Relaxed crystal structures

Co3Ir5 (C2/c), relaxed in r2SCAN:
{"group": "C2/c", "cell": {"a": 10.066, "b": 9.259, "c": 5.029, "beta": 116.16}, "sites": [["Co", "4e", 0, 0.0432, 0.25], ["Co", "8f", 0.1248, 0.289, 0.4964], ["Ir", "4e", 0, 0.5405, 0.25], ["Ir", "8f", 0.1223, 0.207, 0.0025], ["Ir", "8f", 0.2457, 0.0416, 0.7451]]}

Gd3Ir7B2 (R-3m), relaxed in r2SCAN:
{"group": "R-3m", "cell": {"a": 5.403, "c": 22.553}, "sites": [["Gd", "3a", 0, 0, 0], ["Gd", "6c", 0, 0, 0.1434], ["Ir", "3b", 0, 0, 0.5], ["Ir", "18h", 0.1659, 0.8341, 0.4021], ["B", "6c", 0, 0, 0.3346]]}

MnIr6Ga5 (Immm), relaxed in r2SCAN:
{"group": "Immm", "cell": {"a": 4.273, "b": 6.065, "c": 12.827}, "sites": [["Mn", "2a", 0, 0, 0], ["Ir", "4h", 0, 0.2421, 0.5], ["Ir", "8l", 0, 0.2534, 0.1694], ["Ga", "2d", 0.5, 0, 0.5], ["Ga", "4i", 0, 0, 0.3321], ["Ga", "4j", 0.5, 0, 0.1607]]}

Mo2CrIr5 (Amm2), relaxed in r2SCAN:
{"group": "Amm2", "cell": {"a": 4.372, "b": 5.466, "c": 9.54}, "sites": [["Mo", "2a", 0, 0, 0], ["Mo", "2a", 0, 0, 0.4991], ["Cr", "2b", 0.5, 0, 0.1713], ["Ir", "2b", 0.5, 0, 0.6649], ["Ir", "4d", 0, 0.2487, 0.2427], ["Ir", "4e", 0.5, 0.2504, 0.9132]]}

Mg3ZrIr4 (P4/mmm), relaxed in r2SCAN:
{"group": "P4/mmm", "cell": {"a": 4.441, "c": 6.274}, "sites": [["Zr", "1a", 0, 0, 0], ["Mg", "1b", 0, 0, 0.5], ["Mg", "1c", 0.5, 0.5, 0], ["Mg", "1d", 0.5, 0.5, 0.5], ["Ir", "4i", 0, 0.5, 0.2555]]}

Hf3MnIr2 (Cmmm), relaxed in r2SCAN:
{"group": "Cmmm", "cell": {"a": 4.486, "b": 13.406, "c": 3.346}, "sites": [["Hf", "2a", 0, 0, 0], ["Hf", "4i", 0, 0.3376, 0], ["Mn", "2c", 0.5, 0, 0.5], ["Ir", "4j", 0, 0.167, 0.5]]}

Hf3MnIr2 (P-3m1), relaxed in r2SCAN:
{"group": "P-3m1", "cell": {"a": 4.563, "c": 5.599}, "sites": [["Mn", "1a", 0, 0, 0], ["Ir", "2d", "1/3", "2/3", 0.6691], ["Hf", "1b", 0, 0, 0.5], ["Hf", "2d", "1/3", "2/3", 0.1598]]}
